Relaxed crystal structures

Ba5Pa3Te12 (P-62m), relaxed in r2SCAN+rVV10:
{"group": "P-62m", "cell": {"a": 14.022, "c": 4.619}, "sites": [["Ba", "2c", "1/3", "2/3", 0], ["Ba", "3f", 0.2848, 0, 0], ["Pa", "3g", 0.6745, 0, 0.5], ["Te", "3f", 0.5337, 0, 0], ["Te", "3f", 0.8207, 0, 0], ["Te", "6k", 0.2011, 0.4483, 0.5]]}

Li2BaTe2 (P-3m1), relaxed in r2SCAN+rVV10:
{"group": "P-3m1", "cell": {"a": 4.761, "c": 7.948}, "sites": [["Ba", "1a", 0, 0, 0], ["Li", "2d", "1/3", "2/3", 0.6195], ["Te", "2d", "1/3", "2/3", 0.2672]]}

Li4BaTe3 (R-3m), relaxed in r2SCAN+rVV10:
{"group": "R-3m", "cell": {"a": 4.704, "c": 35.127}, "sites": [["Ba", "3a", 0, 0, 0], ["Te", "3b", 0, 0, 0.5], ["Te", "6c", 0, 0, 0.2722], ["Li", "6c", 0, 0, 0.1922], ["Li", "6c", 0, 0, 0.4202]]}

BaCa4Te5 (R-3m), relaxed in r2SCAN+rVV10:
{"group": "R-3m", "cell": {"a": 4.587, "c": 56.2}, "sites": [["Ba", "3a", 0, 0, 0], ["Ca", "6c", 0, 0, 0.404], ["Ca", "6c", 0, 0, 0.1987], ["Te", "3b", 0, 0, 0.5], ["Te", "6c", 0, 0, 0.2944], ["Te", "6c", 0, 0, 0.1026]]}

Li2BaTe2 (Pnma), relaxed in r2SCAN+rVV10:
{"group": "Pnma", "cell": {"a": 10.739, "b": 4.581, "c": 11.781}, "sites": [["Ba", "4c", 0.2447, 0.25, 0.3133], ["Li", "4c", 0.0491, 0.25, 0.5952], ["Li", "4c", 0.0793, 0.25, 0.0471], ["Te", "4c", 0.4883, 0.25, 0.6748], ["Te", "4c", 0.3308, 0.25, 0.0278]]}

Li16Ba3Te11 (R-3m), relaxed in r2SCAN+rVV10:
{"group": "R-3m", "cell": {"a": 4.69, "c": 127.826}, "sites": [["Ba", "3a", 0, 0, 0], ["Ba", "6c", 0, 0, 0.2125], ["Te", "3b", 0, 0, 0.5], ["Te", "6c", 0, 0, 0.3502], ["Te", "6c", 0, 0, 0.2874], ["Te", "6c", 0, 0, 0.075], ["Te", "6c", 0, 0, 0.4373], ["Te", "6c", 0, 0, 0.1377], ["Li", "6c", 0, 0, 0.3722], ["Li", "6c", 0, 0, 0.3093], ["Li", "6c", 0, 0, 0.2655], ["Li", "6c", 0, 0, 0.053], ["Li", "6c", 0, 0, 0.0968], ["Li", "6c", 0, 0, 0.4153], ["Li", "6c", 0, 0, 0.1596], ["Li", "6c", 0, 0, 0.4781]]}

Na4BaTe3 (R-3m), relaxed in r2SCAN+rVV10:
{"group": "R-3m", "cell": {"a": 5.067, "c": 37.11}, "sites": [["Ba", "3a", 0, 0, 0], ["Te", "3b", 0, 0, 0.5], ["Te", "6c", 0, 0, 0.28], ["Na", "6c", 0, 0, 0.1954], ["Na", "6c", 0, 0, 0.4156]]}

Li16Ba3Te11 (P4/mmm), relaxed in r2SCAN+rVV10:
{"group": "P4/mmm", "cell": {"a": 4.479, "c": 38.218}, "sites": [["Ba", "1a", 0, 0, 0], ["Ba", "2h", 0.5, 0.5, 0.3616], ["Te", "2h", 0.5, 0.5, 0.0512], ["Te", "2g", 0, 0, 0.1376], ["Te", "2h", 0.5, 0.5, 0.2235], ["Te", "2g", 0, 0, 0.3102], ["Te", "2g", 0, 0, 0.4132], ["Te", "1d", 0.5, 0.5, 0.5], ["Li", "4i", 0, 0.5, 0.0949], ["Li", "4i", 0, 0.5, 0.1805], ["Li", "4i", 0, 0.5, 0.2662], ["Li", "4i", 0, 0.5, 0.4572]]}
